Relaxed surfaces of Pr4FeSn8 (Pmm2)

Miller indices refer to the conventional cell with roughly a = 4.4 Å, b = 4.5 Å, c = 17.8 Å. A slab's termination, or an adsorbate's site, needn't be the most stable one. Unless it was free, the lattice is the bulk crystal's, which may come from another functional.

A (001) slab (2 Fe, 8 Pr and 16 Sn atoms), relaxed in r2SCAN with the first 8 atoms held:
26
Lattice="4.5761 0 0 0 8.9347 0 0 0 31.0265" pbc="T T F"
Pr 2.288 2.234 13.751
Pr 2.288 6.701 13.751
Sn 0 0 14.82
Sn 0 4.467 14.82
Sn 0 2.234 16.767
Sn 0 6.701 16.767
Pr 2.288 0 17.388
Pr 2.288 4.467 17.388
Sn 2.288 2.234 8.305
Sn 2.288 6.701 8.305
Pr 0 0 8.69
Pr 0 4.467 8.69
Sn 2.288 0 11.094
Sn 0 2.234 11.071
Sn 2.288 4.467 11.094
Sn 0 6.701 11.071
Fe 0 0 12.269
Fe 0 4.467 12.269
Sn 0 0 19.969
Sn 2.288 2.234 20.019
Sn 0 4.467 19.969
Sn 2.288 6.701 20.019
Pr 0 2.234 22.501
Pr 0 6.701 22.501
Sn 2.288 0 22.802
Sn 2.288 4.467 22.802

A (113) slab (8 Fe, 32 Pr and 64 Sn atoms), relaxed in r2SCAN with the first 52 atoms held:
104
Lattice="12.7902 0 0 3.4282 19.8879 0 0 0 25.1888" pbc="T T F"
Fe 3.274 4.72 10.58
Fe 9.67 4.72 10.58
Sn 6.626 19.13 11.214
Sn 13.021 19.13 11.214
Pr 6.472 6.014 11.292
Pr 12.867 6.014 11.292
Sn 1.714 9.427 11.347
Sn 8.109 9.427 11.347
Pr 4.989 15.979 11.304
Pr 11.384 15.979 11.304
Sn 1.637 2.888 11.396
Sn 4.835 2.856 11.379
Sn 8.032 2.888 11.396
Sn 11.23 2.856 11.379
Sn 3.351 13.007 11.493
Sn 6.549 12.962 11.468
Sn 9.746 13.007 11.493
Sn 12.944 12.962 11.468
Pr 4.912 9.971 11.646
Pr 11.307 9.971 11.646
Pr 3.428 19.87 11.621
Pr 9.823 19.87 11.621
Sn 8.186 16.645 11.671
Sn 14.581 16.645 11.671
Sn 3.274 6.95 11.808
Sn 9.67 6.95 11.808
Fe 6.395 3.179 13.381
Fe 12.79 3.179 13.381
Sn 3.351 17.588 14.014
Sn 9.746 17.588 14.014
Pr 3.198 4.472 14.093
Pr 9.593 4.472 14.093
Sn 4.835 7.886 14.147
Sn 11.23 7.886 14.147
Pr 8.109 14.437 14.104
Pr 14.504 14.437 14.104
Sn 1.56 1.314 14.179
Sn 4.758 1.347 14.197
Sn 7.955 1.314 14.179
Sn 11.153 1.347 14.197
Sn 3.274 11.421 14.268
Sn 9.67 11.421 14.268
Sn 6.472 11.466 14.293
Sn 12.867 11.466 14.293
Pr 1.637 8.43 14.446
Pr 8.032 8.43 14.446
Pr 6.549 18.329 14.422
Pr 12.944 18.329 14.422
Sn 4.912 15.103 14.471
Sn 11.307 15.103 14.471
Sn 6.395 5.409 14.608
Sn 12.79 5.409 14.608
Fe 6.592 6.351 7.996
Fe 12.987 6.351 7.996
Sn 6.454 0.989 8.435
Sn 12.849 0.989 8.435
Sn 1.716 4.35 8.465
Sn 8.111 4.35 8.465
Sn 4.851 4.482 8.472
Sn 11.246 4.482 8.472
Pr 8.301 17.554 8.64
Pr 14.696 17.554 8.64
Pr 3.27 7.43 8.703
Pr 9.665 7.43 8.703
Sn 4.938 11.861 8.752
Sn 11.333 11.861 8.752
Sn 3.288 14.491 8.841
Sn 6.638 14.468 8.846
Sn 9.683 14.491 8.841
Sn 13.033 14.468 8.846
Sn 5.058 18.427 8.815
Sn 11.453 18.427 8.815
Pr 3.286 1.533 8.9
Pr 9.681 1.533 8.9
Sn 6.478 8.699 8.94
Sn 12.873 8.699 8.94
Pr 8.174 11.509 8.95
Pr 14.569 11.509 8.95
Fe 3.121 1.606 16.307
Fe 9.516 1.606 16.307
Pr 6.411 2.937 16.748
Pr 12.806 2.937 16.748
Pr 4.808 12.915 16.831
Pr 11.203 12.915 16.831
Sn 3.321 9.987 16.891
Sn 9.716 9.987 16.891
Sn 6.475 10.063 16.911
Sn 12.87 10.063 16.911
Sn 6.495 15.803 16.857
Sn 12.89 15.803 16.857
Sn 1.526 6.097 17.004
Sn 7.921 6.097 17.004
Sn 4.855 19.652 17.03
Sn 8.325 19.729 16.989
Sn 11.25 19.652 17.03
Sn 14.72 19.729 16.989
Pr 3.254 16.727 17.058
Pr 9.649 16.727 17.058
Pr 4.716 6.926 17.163
Pr 11.111 6.926 17.163
Sn 8.027 13.17 17.199
Sn 14.422 13.17 17.199
Sn 3.341 3.92 17.423
Sn 9.736 3.92 17.423

A (112) slab (8 Fe, 32 Pr and 64 Sn atoms), relaxed in r2SCAN with the first 38 atoms held:
104
Lattice="12.7902 0 0 0.1538 18.559 0 0 0 27.2085" pbc="T T F"
Pr 1.637 8.758 11.408
Pr 8.032 8.758 11.408
Pr 3.198 4.792 11.656
Pr 9.593 4.792 11.656
Sn 6.395 5.796 12.024
Sn 12.79 5.796 12.024
Sn 1.56 1.684 12.218
Sn 4.758 1.718 12.23
Sn 7.955 1.684 12.218
Sn 11.153 1.718 12.23
Sn 6.472 16.645 12.6
Sn 12.867 16.645 12.6
Pr 3.274 17.439 12.891
Pr 9.67 17.439 12.891
Pr 4.835 13.544 13.165
Pr 11.23 13.544 13.165
Sn 1.637 14.258 13.427
Sn 8.032 14.258 13.427
Sn 3.198 10.635 13.8
Sn 6.395 10.587 13.782
Sn 9.593 10.635 13.8
Sn 12.79 10.587 13.782
Fe 3.121 2.305 14.148
Fe 9.516 2.305 14.148
Sn 1.56 7.074 14.196
Sn 7.955 7.074 14.196
Pr 4.758 7.657 14.409
Pr 11.153 7.657 14.409
Pr 6.318 3.691 14.657
Pr 12.713 3.691 14.657
Sn 3.121 4.695 15.025
Sn 9.516 4.695 15.025
Sn 1.483 0.617 15.231
Sn 4.681 0.583 15.219
Sn 7.879 0.617 15.231
Sn 11.076 0.583 15.219
Sn 3.198 15.544 15.601
Sn 9.593 15.544 15.601
Sn 3.161 12.768 7.982
Sn 9.556 12.768 7.982
Sn 6.234 12.974 8.202
Sn 12.629 12.974 8.202
Sn 1.495 10.29 8.326
Sn 7.89 10.29 8.326
Fe 2.963 4.575 8.555
Fe 9.358 4.575 8.555
Pr 4.772 9.922 8.575
Pr 11.167 9.922 8.575
Sn 1.338 2.619 8.728
Sn 7.733 2.619 8.728
Sn 3.234 7.084 8.792
Sn 9.629 7.084 8.792
Pr 6.369 5.754 8.858
Pr 12.764 5.754 8.858
Sn 4.597 2.688 9.251
Sn 10.992 2.688 9.251
Sn 3.335 18.011 9.601
Sn 9.73 18.011 9.601
Pr 0.157 18.536 9.97
Pr 6.552 18.536 9.97
Pr 1.746 14.747 10.2
Pr 8.141 14.747 10.2
Sn 4.914 15.585 10.278
Sn 11.309 15.585 10.278
Sn 3.197 11.752 10.828
Sn 9.592 11.752 10.828
Sn 0.132 11.739 10.883
Sn 6.527 11.739 10.883
Fe 0.072 3.398 10.953
Fe 6.467 3.398 10.953
Sn 4.799 8.016 11.13
Sn 11.194 8.016 11.13
Pr 6.407 16.322 15.956
Pr 12.802 16.322 15.956
Pr 1.538 12.501 16.065
Pr 7.933 12.501 16.065
Sn 4.768 13.164 16.373
Sn 11.163 13.164 16.373
Sn 3.072 9.537 16.663
Sn 9.467 9.537 16.663
Sn 6.343 9.595 16.728
Sn 12.738 9.595 16.728
Fe 6.243 1.211 17.276
Fe 12.638 1.211 17.276
Sn 4.652 5.758 17.283
Sn 11.047 5.758 17.283
Pr 1.434 6.608 17.32
Pr 7.829 6.608 17.32
Pr 3.139 2.589 17.516
Pr 9.534 2.589 17.516
Sn 0.08 3.66 18.033
Sn 6.475 3.66 18.033
Sn 1.794 18.146 18.205
Sn 8.189 18.146 18.205
Sn 4.7 18.084 18.297
Sn 11.095 18.084 18.297
Sn 6.319 14.281 18.669
Sn 12.714 14.281 18.669
Pr 3.079 15.149 18.737
Pr 9.474 15.149 18.737
Pr 4.728 11.367 18.97
Pr 11.123 11.367 18.97
Sn 1.554 11.991 19.373
Sn 7.949 11.991 19.373

A (100) slab (6 Fe, 24 Pr and 48 Sn atoms), relaxed in r2SCAN with the first 26 atoms held:
78
Lattice="4.5761 0 0 0 34.846 0 0 0 26.7283" pbc="T T F"
Sn 2.288 0.866 12.247
Pr 0 3.582 12.247
Sn 2.288 6.095 12.247
Sn 0 9.301 12.247
Pr 2.288 12.318 12.247
Sn 0 15.043 12.247
Sn 2.288 18.289 12.247
Pr 0 21.005 12.247
Sn 2.288 23.518 12.247
Sn 0 26.724 12.247
Pr 2.288 29.741 12.247
Sn 0 32.466 12.247
Pr 0 0.02 14.481
Sn 2.288 2.822 14.481
Sn 0 6.146 14.481
Pr 2.288 8.681 14.481
Sn 0 11.249 14.481
Fe 0 13.794 14.481
Sn 2.288 15.006 14.481
Pr 0 17.443 14.481
Sn 2.288 20.245 14.481
Sn 0 23.569 14.481
Pr 2.288 26.104 14.481
Sn 0 28.672 14.481
Fe 0 31.217 14.481
Sn 2.288 32.429 14.481
Sn 0 14.764 7.407
Sn 0 32.187 7.407
Sn 2.288 0.854 7.71
Pr 0 3.225 7.723
Sn 0 9.814 7.659
Sn 2.288 18.277 7.71
Pr 0 20.648 7.723
Sn 0 27.237 7.659
Pr 2.288 12.186 7.82
Pr 2.288 29.609 7.82
Sn 2.288 5.518 8.149
Sn 2.288 22.941 8.149
Sn 2.288 15.124 9.53
Sn 2.288 32.547 9.53
Sn 0 6.218 9.893
Pr 2.288 8.672 9.918
Fe 0 13.927 9.88
Sn 0 23.641 9.893
Pr 2.288 26.095 9.918
Fe 0 31.35 9.88
Pr 0 0.018 10.032
Sn 2.288 2.744 9.974
Pr 0 17.441 10.032
Sn 2.288 20.167 9.974
Sn 0 11.32 10.071
Sn 0 28.743 10.071
Sn 2.288 0.825 16.682
Sn 2.288 18.248 16.682
Pr 0 3.538 16.764
Sn 2.288 5.956 16.847
Sn 0 9.371 16.779
Sn 0 15.048 16.772
Pr 0 20.961 16.764
Sn 2.288 23.379 16.847
Sn 0 26.794 16.779
Sn 0 32.471 16.772
Pr 2.288 12.297 16.866
Pr 2.288 29.72 16.866
Sn 0 6.489 18.647
Sn 0 23.912 18.647
Fe 0 13.686 18.92
Fe 0 31.109 18.92
Pr 0 0.041 18.957
Sn 2.288 2.444 19.023
Pr 2.288 8.779 19.007
Pr 0 17.464 18.957
Sn 2.288 19.867 19.023
Pr 2.288 26.202 19.007
Sn 0 11.104 19.14
Sn 0 28.527 19.14
Sn 2.288 15.002 19.174
Sn 2.288 32.425 19.174
